Relaxed surfaces of HfZr2Bi3 (Cmcm)

Miller indices refer to the conventional cell with roughly a = 3.9 Å, b = 11.0 Å, c = 14.4 Å. A slab's termination, or an adsorbate's site, needn't be the most stable one. Unless it was free, the lattice is the bulk crystal's, which may come from another functional.

A (001) slab (6 Bi, 2 Hf and 4 Zr atoms), relaxed in r2SCAN:
12
Lattice="3.8595 0 0 1.9297 5.4166 0 0 0 27.9456" pbc="T T F"
Bi 1.93 4.073 7.405
Zr 1.93 0.832 8.417
Bi 3.859 1.974 10.39
Hf 1.93 4.296 10.37
Zr 1.93 0.775 12.418
Bi 1.93 3.896 13.237
Bi 3.859 1.521 14.709
Zr 3.859 4.642 15.528
Hf 3.859 1.121 17.576
Bi 1.93 3.443 17.556
Zr 3.859 4.585 19.528
Bi 3.859 1.344 20.54

A (001) slab with H added as an adsorbate (12 Bi, 1 H, 4 Hf and 8 Zr atoms), relaxed in r2SCAN with the first 16 atoms held:
25
Lattice="1.9297 5.4166 0 -7.719 0 0 0 0 27.9456" pbc="T T F"
Bi -5.789 4.073 6.155
Bi -1.93 4.073 6.155
Zr -5.789 0.832 7.167
Zr -1.93 0.832 7.167
Bi -3.859 1.974 9.14
Bi 0 1.974 9.14
Hf -5.789 4.296 9.12
Hf -1.93 4.296 9.12
Zr -5.789 0.775 11.168
Zr -1.93 0.775 11.168
Bi -5.789 3.896 11.987
Bi -1.93 3.896 11.987
Bi -3.859 1.521 13.459
Bi 0 1.521 13.459
Zr -3.859 4.642 14.278
Zr 0 4.642 14.278
Bi -5.786 3.395 16.185
Hf -0.055 1.12 16.336
Hf -3.794 1.136 16.35
Bi -1.933 3.491 16.387
Zr -4.053 4.508 18.322
Zr 0.19 4.52 18.304
H -5.791 3.893 19.077
Bi -3.886 1.251 19.297
Bi 0.019 1.479 19.28

A (001) slab with H added as an adsorbate (12 Bi, 1 H, 4 Hf and 8 Zr atoms), relaxed in r2SCAN with the first 16 atoms held:
25
Lattice="1.9297 5.4166 0 -7.719 0 0 0 0 27.9456" pbc="T T F"
Bi -5.789 4.073 6.155
Bi -1.93 4.073 6.155
Zr -5.789 0.832 7.167
Zr -1.93 0.832 7.167
Bi -3.859 1.974 9.14
Bi 0 1.974 9.14
Hf -5.789 4.296 9.12
Hf -1.93 4.296 9.12
Zr -5.789 0.775 11.168
Zr -1.93 0.775 11.168
Bi -5.789 3.896 11.987
Bi -1.93 3.896 11.987
Bi -3.859 1.521 13.459
Bi 0 1.521 13.459
Zr -3.859 4.642 14.278
Zr 0 4.642 14.278
H -1.926 0.304 16.314
Hf -3.881 1.104 16.326
Hf 0.025 1.12 16.325
Bi -5.769 3.434 16.319
Bi -1.95 3.436 16.325
Zr -3.864 4.613 18.312
Zr 0 4.647 18.255
Bi -3.859 1.374 19.284
Bi 0.004 1.371 19.282
